Relaxed structures: Fm-3m Ag(111) on P42/mbc SeO2(100)

6 cells of Ag(111) on 1 of SeO2(100), with [1-21] along [001]; the film is strained by +1.2% and −4.8% in the plane and +1.6% along its normal. The learned potential PET-MAD placed the film on the substrate, for up to three pairs of terminations. DFT then relaxed up to 6 Å on each side of the interface, with the rest of the substrate held and the rest of the film rigid, and the same atoms of each slab alone.

The interface (Ag30O40Se20), relaxed in r2SCAN+rVV10:
90
Lattice="5.0592 0 0 0 8.2437 0 0 0 46.08" pbc="T T F"
O 5.044 2.524 6.595
Se 5.049 2.302 8.168
O 1.252 0.961 8.354
O 3.795 0.953 8.368
O 2.537 3.682 8.527
Se 2.529 5.262 8.885
Se 2.516 1.068 9.591
O 1.21 5.241 10.094
O 3.812 5.259 10.139
O 2.512 7.723 10.051
Se 5.05 6.588 10.275
O 5.055 1.466 10.939
O 0.01 6.756 11.885
Se 5.058 1.723 12.543
O 1.27 3.013 12.603
O 3.791 3.016 12.605
O 2.53 0.502 12.891
Se 2.53 7.13 13.175
Se 2.53 3.008 13.893
O 2.53 4.624 14.178
Se 0 5.824 14.481
O 1.265 7.114 14.465
O 3.794 7.114 14.465
O 0 2.704 15.093
O 0 5.539 16.098
O 1.265 1.13 16.725
O 3.794 1.13 16.725
Se 0 2.42 16.709
O 2.53 3.619 17.013
Se 2.53 5.236 17.297
Se 2.53 1.114 18.015
O 2.53 7.741 18.3
O 1.265 5.252 18.587
O 3.794 5.252 18.587
Se 0 6.542 18.603
O 0 1.418 19.215
O 0 6.826 20.22
Se 0 1.702 20.831
O 1.265 2.992 20.847
O 3.794 2.992 20.847
O 2.53 0.502 21.135
Se 2.53 7.13 21.419
Se 2.53 3.008 22.137
O 2.53 4.614 22.42
Se 0 5.81 22.687
O 1.264 7.106 22.699
O 3.796 7.106 22.698
O 5.055 2.644 23.42
O 5.059 5.485 24.281
Se 5.039 2.502 25.052
O 3.798 1.232 25.226
O 1.221 1.227 25.251
O 2.522 3.7 25.302
Se 2.524 5.314 25.545
Se 2.511 1.275 26.569
Se 5.057 6.702 26.647
O 1.251 5.388 26.807
O 3.804 5.387 26.797
O 2.515 7.907 26.801
O 5.043 7.244 28.177
Ag 1.497 1.92 29.861
Ag 4.048 3.274 29.859
Ag 1.513 4.64 29.948
Ag 4.027 0.586 29.97
Ag 4.021 5.993 30.049
Ag 1.589 7.416 30.035
Ag 0.609 0.544 32.334
Ag 3.12 1.914 32.325
Ag 0.592 3.281 32.318
Ag 3.134 4.649 32.335
Ag 0.625 6.029 32.349
Ag 3.157 7.412 32.355
Ag 2.213 0.537 34.718
Ag 4.743 1.911 34.718
Ag 2.213 3.285 34.718
Ag 4.743 4.659 34.718
Ag 2.213 6.033 34.718
Ag 4.743 7.407 34.718
Ag 3.843 0.533 37.096
Ag 1.313 1.907 37.096
Ag 3.843 3.281 37.096
Ag 1.313 4.655 37.096
Ag 3.843 6.029 37.096
Ag 1.313 7.403 37.096
Ag 0.413 0.533 39.501
Ag 2.943 1.907 39.501
Ag 0.413 3.281 39.501
Ag 2.943 4.655 39.501
Ag 0.413 6.029 39.501
Ag 2.943 7.403 39.501

The strained slab of Fm-3m Ag(111) alone (Ag30), relaxed in r2SCAN+rVV10:
30
Lattice="5.0592 0 0 0 8.2437 0 0 0 23.04" pbc="T T F"
Ag 4.037 0.532 6.763
Ag 1.507 1.906 6.763
Ag 4.037 3.28 6.763
Ag 1.507 4.654 6.763
Ag 4.037 6.028 6.763
Ag 1.507 7.402 6.763
Ag 0.608 0.531 9.139
Ag 3.137 1.905 9.139
Ag 0.608 3.279 9.139
Ag 3.137 4.653 9.139
Ag 0.608 6.027 9.139
Ag 3.137 7.401 9.139
Ag 2.224 0.532 11.519
Ag 4.753 1.906 11.519
Ag 2.224 3.28 11.519
Ag 4.753 4.654 11.519
Ag 2.224 6.028 11.519
Ag 4.753 7.401 11.519
Ag 3.853 0.528 13.897
Ag 1.324 1.902 13.897
Ag 3.853 3.276 13.897
Ag 1.324 4.65 13.897
Ag 3.853 6.024 13.897
Ag 1.324 7.398 13.897
Ag 0.424 0.528 16.303
Ag 2.953 1.902 16.303
Ag 0.424 3.276 16.303
Ag 2.953 4.65 16.303
Ag 0.424 6.024 16.303
Ag 2.953 7.398 16.303
